Relaxed surfaces of ZrB12 (Fm-3m)

Miller indices refer to the conventional cell with roughly a = 7.4 Å. A slab's termination, or an adsorbate's site, needn't be the most stable one. Unless it was free, the lattice is the bulk crystal's, which may come from another functional.

A (331) slab (84 B and 7 Zr atoms), relaxed in r2SCAN:
91
Lattice="5.2275 0 0 2.6137 11.393 0 0 0 26.9324" pbc="T T F"
B 2.809 0.596 7.581
B 5.562 4.347 7.78
B 3.273 2.089 8.06
B 4.231 5.234 8.083
B 5.701 5.903 8.211
B 1.6 1.569 8.306
B 4.156 3.469 8.395
B 0.831 3.031 8.639
Zr 5.24 8.413 8.682
B 6.037 10.951 8.722
B 4.317 11.285 8.723
B 1.524 4.697 9.063
B 2.718 8.608 9.12
B 3.177 4.71 9.2
B 2.825 1.02 9.416
B 4.327 6.135 9.66
B 6.962 9.979 9.696
B 3.506 10.091 9.666
B 6.097 6.298 9.8
Zr 5.213 1.042 10.248
B 5.929 3.572 10.312
B 3.519 7.532 10.257
B 6.977 7.635 10.302
B 4.178 3.853 10.371
B 5.332 5.139 10.864
B 4.372 9.005 10.867
B 6.066 9.017 10.919
B 2.712 1.405 11.013
B 1.627 2.731 11.473
B 3.389 2.917 11.54
B 3.495 10.449 11.471
B 6.951 10.418 11.513
Zr 2.603 5.567 11.714
B 3.505 7.941 12.019
B 3.479 0.336 12.146
B 1.716 0.394 12.077
B 6.965 7.985 12.053
B 5.274 5.557 12.519
B 4.324 1.795 12.616
B 2.639 9.397 12.647
B 0.783 1.78 12.662
B 4.36 6.978 13.096
B 6.137 7.008 13.128
B 1.714 3.219 13.189
B 3.49 3.219 13.248
Zr 5.227 9.594 13.466
B 4.351 4.577 13.685
B 6.127 4.577 13.743
B 1.704 0.788 13.804
B 3.481 0.818 13.836
B 1.831 6.015 14.27
B 3.517 6 14.317
B 2.589 9.791 14.285
B 2.567 2.238 14.413
B 4.362 7.459 14.787
B 6.125 7.401 14.855
B 3.49 11.203 14.88
B 6.95 11.247 14.913
Zr 5.239 2.228 15.218
B 4.453 4.878 15.393
B 3.504 8.771 15.42
B 6.214 5.064 15.459
B 6.96 8.739 15.461
B 5.129 6.39 15.92
B 4.389 10.171 16.014
B 2.509 2.656 16.068
B 6.083 10.183 16.065
B 0.864 0.16 16.631
B 3.663 3.942 16.562
B 1.912 4.223 16.62
B 4.322 0.263 16.675
Zr 2.628 6.753 16.684
B 1.744 1.497 17.132
B 3.493 9.209 17.236
B 3.514 1.661 17.272
B 6.949 9.097 17.266
B 5.016 6.775 17.517
B 4.664 3.085 17.732
B 2.509 10.581 17.812
B 1.09 3.098 17.87
B 6.138 7.903 18.209
B 4.418 8.237 18.211
B 1.783 4.764 18.294
Zr 5.215 10.775 18.251
B 3.685 4.326 18.537
B 6.241 6.226 18.627
B 2.14 1.892 18.722
B 3.61 2.561 18.849
B 4.569 5.707 18.873
B 2.279 3.448 19.152
B 5.032 7.199 19.351

A (110) slab (48 B and 4 Zr atoms), relaxed in r2SCAN with the first 18 atoms held:
52
Lattice="5.2275 0 0 0 7.3927 0 0 0 24.6146" pbc="T T F"
B 1.727 1.254 11
B 3.5 1.254 11
B 0 3.696 11.047
B 1.727 6.139 11
B 3.5 6.139 11
B 0.84 0 11.887
B 4.387 0 11.887
Zr 2.614 3.696 11.887
B 0 3.696 12.727
B 1.727 1.254 12.774
B 3.5 1.254 12.774
B 1.727 6.139 12.774
B 3.5 6.139 12.774
B 0.887 2.442 13.614
B 4.341 2.442 13.614
B 0.887 4.95 13.614
B 4.341 4.95 13.614
B 2.614 0 13.661
B 1.609 0.858 7.591
B 1.609 6.535 7.591
B 3.145 1.462 7.689
B 3.145 5.93 7.689
B 0.32 3.696 7.811
B 4.21 2.643 8.184
B 4.21 4.75 8.184
B 0.808 2.211 8.364
B 0.808 5.182 8.364
B 2.868 0 8.51
B 1.63 3.696 9.045
B 3.329 3.696 9.232
Zr 5.201 0 9.422
B 0.842 2.43 10.149
B 4.297 2.461 10.1
B 4.297 4.932 10.1
B 0.842 4.963 10.149
B 2.664 0 10.162
Zr 0.039 0 14.279
B 3.383 3.696 14.427
B 1.691 3.696 14.525
B 2.837 0 15.405
B 0.797 2.371 15.373
B 0.797 5.022 15.373
B 4.264 2.651 15.5
B 4.264 4.742 15.5
B 1.691 1.168 16.246
B 1.691 6.225 16.246
B 0.164 3.696 16.323
B 3.333 1.403 16.353
B 3.333 5.99 16.353
B 4.214 0 16.692
B 0.594 0 16.806
Zr 2.428 3.696 16.79

A (311) slab (60 B and 5 Zr atoms), relaxed in r2SCAN with the first 26 atoms held:
65
Lattice="5.2275 0 0 -2.6137 8.6688 0 0 0 26.145" pbc="T T F"
B -0.84 7.093 11.241
B 0.84 7.093 11.241
B 0 0.028 11.998
B 0.887 2.885 11.958
B 4.341 2.885 11.958
B -1.727 5.756 11.998
B 1.727 5.756 11.998
Zr 2.614 0.788 12.356
B 0 1.548 12.714
B -0.887 4.489 12.714
B 0.887 4.489 12.714
B -1.727 7.36 12.754
B 1.727 7.36 12.754
B 1.773 3.152 13.47
B 3.454 3.152 13.47
B 0.887 1.815 14.227
B 4.341 1.815 14.227
B 0 4.756 14.227
B -0.887 7.613 14.187
B 0.887 7.613 14.187
Zr 2.614 5.516 14.585
B 1.727 0.549 14.943
B 3.5 0.549 14.943
B 0 6.277 14.943
B -0.887 3.42 14.983
B 0.887 3.42 14.983
B -0.939 4.823 7.545
B 2.195 2.395 7.736
B 0.615 5.208 7.716
B 0.006 7.917 7.768
B 3.234 3.692 8.014
B 2.569 0.839 8.14
B -0.679 6.434 8.246
B 1.064 6.719 8.173
Zr -2.57 8.541 8.193
B 1.535 3.831 8.257
B 0.736 2.372 8.917
B 4.226 2.39 8.871
B 1.634 1.04 9.701
B 3.446 1.056 9.711
B 2.578 4.008 9.741
B -1.645 6.769 9.708
B 1.824 6.885 9.72
Zr -0.03 4.732 10.28
B 1.671 2.641 10.494
B 3.481 2.671 10.486
B 2.608 5.507 10.485
B -1.758 8.392 10.463
B 1.691 8.469 10.506
B -1.736 7.841 15.713
B 1.773 7.851 15.713
B 1.847 3.738 16.287
B 3.534 3.464 16.495
B -0.835 6.483 16.548
B 2.524 0.84 16.558
Zr 0.034 1.671 16.569
B 0.928 6.511 16.56
B 2.328 2.428 17.24
B 1.847 5.229 17.23
B 3.524 5.207 17.271
B -0.992 8.08 17.312
B 0.948 8.178 17.288
B -0.528 3.983 17.624
B 2.577 8.155 17.723
B 1.079 3.6 17.803

A (311) slab (60 B and 5 Zr atoms), relaxed in r2SCAN:
65
Lattice="5.2275 0 0 -2.6137 8.6688 0 0 0 26.145" pbc="T T F"
B 1.259 0.273 8.081
B 2.443 1.482 8.083
B -0.947 5.915 8.184
B 0.607 6.342 8.313
B 4.838 0.323 8.45
B -0.015 3.181 8.576
B 4.06 1.92 8.717
B -0.598 7.542 8.707
B 0.798 1.724 8.944
Zr 2.707 3.925 8.876
B 0.146 4.771 8.963
B 1.197 7.726 9.066
B 1.793 6.189 9.668
B -1.757 6.27 9.652
B 3.418 2.133 10.413
B 0.005 7.956 10.432
B 1.603 2.069 10.475
B -0.833 4.988 10.501
B 0.926 4.973 10.543
Zr 5.21 0.043 11.045
B 2.603 0.784 11.187
B 1.749 3.683 11.216
B 3.514 3.721 11.199
B -0.887 6.638 11.15
B 0.899 6.611 11.191
B 0.811 2.383 12.008
B 4.355 2.375 11.963
B -1.71 6.837 12.62
B 1.745 6.847 12.628
B 1.716 1.036 12.721
B 3.495 1.025 12.717
B 2.623 3.954 12.74
Zr 0 4.728 13.072
B 2.605 5.503 13.405
B -1.716 8.42 13.424
B 1.732 8.432 13.428
B 1.71 2.62 13.525
B 3.482 2.61 13.517
B -0.811 7.074 14.137
B 0.873 7.082 14.182
B 1.714 5.736 14.946
B 3.478 5.774 14.929
B 0.011 0.004 14.958
B 0.887 2.819 14.995
B 4.328 2.846 14.954
Zr 2.631 0.745 15.1
B -0.926 4.483 15.602
B 0.833 4.469 15.644
B -0.005 1.501 15.713
B 1.809 7.324 15.732
B -1.603 7.388 15.67
B 1.757 3.187 16.493
B 3.434 3.268 16.477
B 4.031 1.73 17.079
B -0.146 4.685 17.182
B -0.798 7.732 17.201
Zr 2.52 5.531 17.269
B 0.598 1.915 17.438
B 1.168 7.537 17.428
B 0.015 6.276 17.569
B 3.004 0.465 17.695
B -0.607 3.114 17.832
B 0.947 3.542 17.961
B 1.355 0.515 18.064
B 2.784 7.975 18.061

A (110) slab with O added as an adsorbate (72 B, 1 O and 6 Zr atoms), relaxed in RPBE with the first 49 atoms held:
79
Lattice="5.2633 0 0 0 14.8869 0 0 0 22.895" pbc="T T F"
B 5.122 3.708 6.325
B 5.186 11.18 6.257
Zr 0.05 7.349 6.567
B 2.503 7.429 6.985
B 4.603 2.377 7.127
B 4.492 9.911 7.132
B 4.577 12.484 7.074
B 4.454 4.966 7.227
B 1.043 2.89 7.276
B 0.929 4.69 7.273
B 0.98 10.242 7.26
B 1.049 12.003 7.251
B 2.334 0.007 7.369
B 3.673 13.769 7.729
B 3.685 1.109 7.758
B 3.551 8.679 7.822
B 1.835 1.514 7.929
B 1.745 6.075 7.91
B 3.519 6.181 7.892
B 1.756 8.81 7.873
B 1.828 13.388 7.918
B 5.063 11.161 8.18
B 5.104 3.722 8.265
B 0.986 14.88 8.642
B 0.883 7.456 8.779
B 4.428 7.453 8.811
B 4.521 14.877 8.811
Zr 2.613 3.911 9.024
Zr 2.647 11.076 9.17
B 3.569 13.583 9.626
B 1.78 1.335 9.707
B 3.574 1.294 9.67
B 1.739 6.171 9.746
B 1.743 8.736 9.719
B 3.538 8.739 9.7
B 1.777 13.556 9.699
B 3.537 6.161 9.753
B 5.23 11.147 9.835
B 5.243 3.73 9.939
B 2.652 14.878 10.456
B 2.665 7.462 10.56
B 0.893 12.437 10.649
B 4.358 12.448 10.642
B 0.852 2.387 10.688
B 4.321 2.428 10.725
B 0.855 5.053 10.696
B 0.888 9.873 10.676
B 4.357 9.87 10.695
B 4.326 5.026 10.769
Zr 5.249 7.508 11.207
Zr 0.026 14.73 11.325
B 3.372 3.731 11.596
B 1.748 11.155 11.603
B 3.459 11.162 11.588
B 1.642 3.731 11.762
B 2.785 0.001 12.127
B 2.831 7.45 12.211
B 0.881 12.555 12.439
B 0.791 2.215 12.467
B 0.798 5.225 12.477
B 0.867 9.778 12.461
B 4.36 12.444 12.524
B 4.214 2.598 12.638
B 4.329 9.926 12.59
B 4.223 4.854 12.669
B 0.287 3.719 13.03
B 1.583 0.84 13.114
B 1.578 6.607 13.141
B 1.647 8.373 13.118
B 1.684 13.933 13.101
B 3.432 13.663 13.188
B 3.298 1.324 13.262
B 3.313 6.138 13.316
B 3.398 8.687 13.273
B 0.084 11.173 13.467
Zr 2.465 11.235 13.847
B 2.732 0.013 14.08
B 2.682 7.437 14.14
O 0.608 11.205 14.782

A (110) slab with CO added as an adsorbate (72 B, 1 C, 1 O and 6 Zr atoms), relaxed in RPBE with the first 49 atoms held:
80
Lattice="5.2633 0 0 0 14.8869 0 0 0 22.895" pbc="T T F"
B 5.122 3.708 6.325
B 5.186 11.18 6.257
Zr 0.05 7.349 6.567
B 2.503 7.429 6.985
B 4.603 2.377 7.127
B 4.492 9.911 7.132
B 4.577 12.484 7.074
B 4.454 4.966 7.227
B 1.043 2.89 7.276
B 0.929 4.69 7.273
B 0.98 10.242 7.26
B 1.049 12.003 7.251
B 2.334 0.007 7.369
B 3.673 13.769 7.729
B 3.685 1.109 7.758
B 3.551 8.679 7.822
B 1.835 1.514 7.929
B 1.745 6.075 7.91
B 3.519 6.181 7.892
B 1.756 8.81 7.873
B 1.828 13.388 7.918
B 5.063 11.161 8.18
B 5.104 3.722 8.265
B 0.986 14.88 8.642
B 0.883 7.456 8.779
B 4.428 7.453 8.811
B 4.521 14.877 8.811
Zr 2.613 3.911 9.024
Zr 2.647 11.076 9.17
B 3.569 13.583 9.626
B 1.78 1.335 9.707
B 3.574 1.294 9.67
B 1.739 6.171 9.746
B 1.743 8.736 9.719
B 3.538 8.739 9.7
B 1.777 13.556 9.699
B 3.537 6.161 9.753
B 5.23 11.147 9.835
B 5.243 3.73 9.939
B 2.652 14.878 10.456
B 2.665 7.462 10.56
B 0.893 12.437 10.649
B 4.358 12.448 10.642
B 0.852 2.387 10.688
B 4.321 2.428 10.725
B 0.855 5.053 10.696
B 0.888 9.873 10.676
B 4.357 9.87 10.695
B 4.326 5.026 10.769
Zr 5.241 7.511 11.219
Zr 0.029 14.702 11.355
B 3.362 3.718 11.547
B 1.73 11.151 11.64
B 3.45 11.176 11.578
B 1.636 3.723 11.73
B 2.805 14.883 12.132
B 2.875 7.42 12.249
B 0.801 2.214 12.459
B 0.78 5.217 12.46
B 0.864 9.773 12.495
B 4.348 9.974 12.525
B 4.364 12.41 12.523
B 0.877 12.565 12.477
B 4.196 2.651 12.644
B 4.177 4.763 12.695
B 0.297 3.712 13.029
B 1.59 0.834 13.112
B 1.589 6.583 13.124
B 1.662 8.329 13.076
B 1.697 13.94 13.127
B 3.403 8.765 13.232
B 3.425 13.631 13.195
B 3.289 1.365 13.266
B 3.229 6.051 13.318
B 0.199 11.176 13.348
Zr 2.577 11.175 13.915
B 2.783 0.033 14.068
B 2.616 7.219 14.434
C 2.956 8.645 14.762
O 2.857 9.681 15.544

A (100) slab (72 B and 6 Zr atoms), relaxed in r2SCAN with the first 44 atoms held:
78
Lattice="7.3927 0 0 0 7.3927 0 0 0 24.8351" pbc="T T F"
B 2.685 2.699 6.191
B 4.707 2.699 6.191
B 2.685 4.694 6.191
B 4.707 4.694 6.191
B 1.512 1.519 6.432
B 5.881 1.519 6.432
B 1.512 5.874 6.432
B 5.881 5.874 6.432
Zr 3.696 0 6.56
Zr 0 3.696 6.562
B 1.346 0 7.253
B 6.047 0 7.253
B 0 1.338 7.263
B 0 6.054 7.263
B 3.696 2.435 7.583
B 2.418 3.696 7.581
B 4.974 3.696 7.581
B 3.696 4.957 7.583
B 2.384 0 8.673
B 5.009 0 8.673
B 3.696 1.204 8.694
B 0 2.381 8.673
B 1.201 3.696 8.701
B 6.192 3.696 8.701
B 0 5.011 8.673
B 3.696 6.188 8.694
Zr 0 0 9.946
B 2.442 1.254 9.946
B 4.95 1.254 9.946
B 1.254 2.442 9.946
B 6.139 2.442 9.946
Zr 3.696 3.696 9.946
B 1.254 4.95 9.946
B 6.139 4.95 9.946
B 2.442 6.139 9.946
B 4.95 6.139 9.946
B 2.442 0 11.2
B 4.95 0 11.2
B 3.696 1.254 11.2
B 0 2.442 11.2
B 1.254 3.696 11.2
B 6.139 3.696 11.2
B 0 4.95 11.2
B 3.696 6.139 11.2
B 1.226 0 12.378
B 6.167 0 12.378
B 0 1.28 12.422
B 3.696 2.411 12.437
B 2.467 3.696 12.385
B 4.925 3.696 12.385
B 3.696 4.981 12.437
B 0 6.113 12.422
Zr 3.696 0 13.388
Zr 0 3.696 13.401
B 1.242 1.252 13.68
B 6.151 1.252 13.68
B 2.449 2.445 13.682
B 4.944 2.445 13.682
B 2.449 4.947 13.682
B 4.944 4.947 13.682
B 1.242 6.141 13.68
B 6.151 6.141 13.68
B 1.453 0 14.916
B 5.939 0 14.916
B 2.236 3.696 14.919
B 5.156 3.696 14.919
B 0 0.934 15.08
B 3.696 2.771 15.085
B 3.696 4.622 15.085
B 0 6.459 15.08
B 2.862 0 15.919
B 4.531 0 15.919
B 3.696 1.39 15.909
B 0 2.308 15.919
B 0.837 3.696 15.927
B 6.556 3.696 15.927
B 0 5.085 15.919
B 3.696 6.003 15.909

A (100) slab with O added as an adsorbate (72 B, 1 O and 6 Zr atoms), relaxed in r2SCAN with the first 42 atoms held:
79
Lattice="7.3927 0 0 0 7.3927 0 0 0 24.8351" pbc="T T F"
B 2.861 0 6.429
B 4.532 0 6.429
B 3.696 1.39 6.441
B 0 2.308 6.429
B 0.838 3.696 6.422
B 6.554 3.696 6.422
B 0 5.085 6.429
B 3.696 6.003 6.441
B 0 0.937 7.272
B 3.696 2.767 7.27
B 3.696 4.626 7.27
B 0 6.456 7.272
B 1.452 0 7.433
B 5.941 0 7.433
B 2.239 3.696 7.431
B 5.154 3.696 7.431
B 1.24 1.256 8.668
B 6.153 1.256 8.668
B 2.456 2.443 8.669
B 4.937 2.443 8.669
B 2.456 4.949 8.669
B 4.937 4.949 8.669
B 1.24 6.136 8.668
B 6.153 6.136 8.668
Zr 0 3.696 8.94
Zr 3.696 0 8.955
B 1.254 0 9.946
B 6.139 0 9.946
B 0 1.254 9.946
B 3.696 2.442 9.946
B 2.442 3.696 9.946
B 4.95 3.696 9.946
B 3.696 4.95 9.946
B 0 6.139 9.946
B 2.442 0 11.135
B 4.95 0 11.135
B 3.696 1.254 11.135
B 0 2.442 11.135
B 1.254 3.696 11.135
B 6.139 3.696 11.135
B 0 4.95 11.135
B 3.696 6.139 11.135
Zr 0 7.325 12.263
B 2.41 1.212 12.436
B 4.983 1.212 12.436
B 1.205 2.401 12.417
B 6.188 2.401 12.417
Zr 3.696 3.728 12.381
B 1.275 4.973 12.37
B 6.118 4.973 12.37
B 2.452 6.18 12.432
B 4.941 6.18 12.432
B 1.24 3.725 13.607
B 6.153 3.725 13.607
B 0 5.027 13.592
B 2.389 0.008 13.747
B 5.003 0.008 13.747
B 3.696 1.229 13.682
B 0 2.442 13.712
B 3.696 6.204 13.727
B 2.466 3.752 14.73
B 4.927 3.752 14.73
B 3.696 2.473 14.813
B 0 6.23 14.781
B 3.696 5.052 14.944
B 1.305 0.024 15.146
B 6.088 0.024 15.146
B 0 1.422 15.138
Zr 3.696 0.022 15.845
Zr 0 3.807 15.809
B 1.514 1.527 15.948
B 5.878 1.527 15.948
B 2.394 4.735 16.091
B 4.998 4.735 16.091
B 2.637 2.783 16.181
B 4.755 2.783 16.181
B 1.155 5.954 16.227
B 6.237 5.954 16.227
O 0 5.792 17.15

A (100) slab with O added as an adsorbate (72 B, 1 O and 6 Zr atoms), relaxed in r2SCAN with the first 42 atoms held:
79
Lattice="7.3927 0 0 0 7.3927 0 0 0 24.8351" pbc="T T F"
B 2.861 0 6.429
B 4.532 0 6.429
B 3.696 1.39 6.441
B 0 2.308 6.429
B 0.838 3.696 6.422
B 6.554 3.696 6.422
B 0 5.085 6.429
B 3.696 6.003 6.441
B 0 0.937 7.272
B 3.696 2.767 7.27
B 3.696 4.626 7.27
B 0 6.456 7.272
B 1.452 0 7.433
B 5.941 0 7.433
B 2.239 3.696 7.431
B 5.154 3.696 7.431
B 1.24 1.256 8.668
B 6.153 1.256 8.668
B 2.456 2.443 8.669
B 4.937 2.443 8.669
B 2.456 4.949 8.669
B 4.937 4.949 8.669
B 1.24 6.136 8.668
B 6.153 6.136 8.668
Zr 0 3.696 8.94
Zr 3.696 0 8.955
B 1.254 0 9.946
B 6.139 0 9.946
B 0 1.254 9.946
B 3.696 2.442 9.946
B 2.442 3.696 9.946
B 4.95 3.696 9.946
B 3.696 4.95 9.946
B 0 6.139 9.946
B 2.442 0 11.135
B 4.95 0 11.135
B 3.696 1.254 11.135
B 0 2.442 11.135
B 1.254 3.696 11.135
B 6.139 3.696 11.135
B 0 4.95 11.135
B 3.696 6.139 11.135
Zr 7.373 0.011 12.319
B 2.408 1.205 12.405
B 4.987 1.237 12.394
B 1.22 2.398 12.388
B 6.158 2.45 12.416
B 1.232 5.001 12.401
B 6.149 4.956 12.415
B 4.947 6.143 12.423
B 2.454 6.167 12.435
Zr 3.726 3.681 12.455
B 3.714 1.241 13.598
B 1.232 3.697 13.577
B 2.431 0.006 13.711
B 5.015 0.012 13.686
B 0.01 2.407 13.67
B 6.192 3.722 13.697
B 0.009 5.01 13.692
B 3.729 6.193 13.743
B 3.715 2.449 14.724
B 2.441 3.684 14.7
B 4.997 3.721 14.874
B 3.725 4.966 14.893
B 0.029 1.318 15.032
B 7.355 6.136 15.035
B 6.147 7.367 15.002
B 1.378 7.383 15.108
Zr 0.144 3.605 15.766
Zr 3.676 0.209 15.857
B 5.925 1.415 15.879
B 1.483 1.482 15.912
B 1.386 5.843 15.915
B 4.717 2.582 16.144
B 2.631 2.678 16.105
B 2.544 4.598 16.138
B 4.428 4.335 16.407
B 4.645 5.602 17.369
O 4.399 6.737 17.831

A (100) slab with O added as an adsorbate (72 B, 1 O and 6 Zr atoms), relaxed in r2SCAN with the first 44 atoms held:
79
Lattice="7.3927 0 0 0 7.3927 0 0 0 24.8351" pbc="T T F"
B 2.685 2.699 6.191
B 4.707 2.699 6.191
B 2.685 4.694 6.191
B 4.707 4.694 6.191
B 1.512 1.519 6.432
B 5.881 1.519 6.432
B 1.512 5.874 6.432
B 5.881 5.874 6.432
Zr 3.696 0 6.56
Zr 0 3.696 6.562
B 1.346 0 7.253
B 6.047 0 7.253
B 0 1.338 7.263
B 0 6.054 7.263
B 3.696 2.435 7.583
B 2.418 3.696 7.581
B 4.974 3.696 7.581
B 3.696 4.957 7.583
B 2.384 0 8.673
B 5.009 0 8.673
B 3.696 1.204 8.694
B 0 2.381 8.673
B 1.201 3.696 8.701
B 6.192 3.696 8.701
B 0 5.011 8.673
B 3.696 6.188 8.694
Zr 0 0 9.946
B 2.442 1.254 9.946
B 4.95 1.254 9.946
B 1.254 2.442 9.946
B 6.139 2.442 9.946
Zr 3.696 3.696 9.946
B 1.254 4.95 9.946
B 6.139 4.95 9.946
B 2.442 6.139 9.946
B 4.95 6.139 9.946
B 2.442 0 11.2
B 4.95 0 11.2
B 3.696 1.254 11.2
B 0 2.442 11.2
B 1.254 3.696 11.2
B 6.139 3.696 11.2
B 0 4.95 11.2
B 3.696 6.139 11.2
B 0.011 1.273 12.42
B 3.71 2.431 12.42
B 2.483 3.709 12.37
B 4.944 3.721 12.413
B 7.39 6.101 12.434
B 1.24 7.369 12.395
B 6.185 7.388 12.366
B 3.688 5.003 12.468
Zr 3.709 0.024 13.396
Zr 0.009 3.657 13.386
B 1.278 1.267 13.635
B 6.143 1.233 13.664
B 4.955 2.428 13.657
B 2.469 2.463 13.652
B 2.4 4.894 13.726
B 4.951 5.007 13.701
B 1.178 6.093 13.721
B 6.192 6.193 13.725
B 1.494 0.028 14.88
B 2.277 3.589 14.945
B 5.229 3.711 14.864
B 5.996 0.08 14.99
B 0.072 1.045 15.026
B 3.778 2.755 15.079
B 3.711 4.59 15.112
B 0.017 6.54 15.152
B 2.924 0.002 15.827
B 0.231 2.449 15.825
B 6.674 3.849 15.779
B 3.807 1.373 15.892
B 3.767 5.983 15.919
B 4.587 7.363 16.014
B 0.05 5.303 16.246
B 0.973 3.815 16.272
O 1.138 4.962 17.06

A (100) slab (72 B and 6 Zr atoms), relaxed in r2SCAN with the first 42 atoms held:
78
Lattice="7.3927 0 0 0 7.3927 0 0 0 24.8351" pbc="T T F"
B 2.861 0 6.429
B 4.532 0 6.429
B 3.696 1.39 6.441
B 0 2.308 6.429
B 0.838 3.696 6.422
B 6.554 3.696 6.422
B 0 5.085 6.429
B 3.696 6.003 6.441
B 0 0.937 7.272
B 3.696 2.767 7.27
B 3.696 4.626 7.27
B 0 6.456 7.272
B 1.452 0 7.433
B 5.941 0 7.433
B 2.239 3.696 7.431
B 5.154 3.696 7.431
B 1.24 1.256 8.668
B 6.153 1.256 8.668
B 2.456 2.443 8.669
B 4.937 2.443 8.669
B 2.456 4.949 8.669
B 4.937 4.949 8.669
B 1.24 6.136 8.668
B 6.153 6.136 8.668
Zr 0 3.696 8.94
Zr 3.696 0 8.955
B 1.254 0 9.946
B 6.139 0 9.946
B 0 1.254 9.946
B 3.696 2.442 9.946
B 2.442 3.696 9.946
B 4.95 3.696 9.946
B 3.696 4.95 9.946
B 0 6.139 9.946
B 2.442 0 11.135
B 4.95 0 11.135
B 3.696 1.254 11.135
B 0 2.442 11.135
B 1.254 3.696 11.135
B 6.139 3.696 11.135
B 0 4.95 11.135
B 3.696 6.139 11.135
Zr 0 7.389 12.243
B 2.411 1.217 12.416
B 4.982 1.217 12.416
B 1.216 2.408 12.414
B 6.176 2.408 12.414
B 1.218 4.984 12.413
B 6.175 4.984 12.413
B 2.412 6.175 12.415
B 4.981 6.175 12.415
Zr 3.696 3.698 12.469
B 3.696 1.202 13.65
B 1.203 3.697 13.639
B 6.19 3.697 13.639
B 3.696 6.19 13.65
B 2.381 0 13.708
B 5.012 0 13.708
B 0 2.383 13.707
B 0 5.012 13.706
B 3.696 2.433 14.763
B 2.42 3.697 14.763
B 4.973 3.697 14.763
B 3.696 4.961 14.762
B 1.345 0.001 15.139
B 6.048 0.001 15.139
B 0 1.341 15.131
B 0 6.053 15.129
Zr 0 3.697 15.792
Zr 3.696 7.391 15.796
B 1.52 1.526 15.93
B 5.872 1.526 15.93
B 1.52 5.867 15.93
B 5.873 5.867 15.93
B 2.695 2.707 16.159
B 4.698 2.707 16.159
B 2.696 4.687 16.16
B 4.697 4.687 16.16
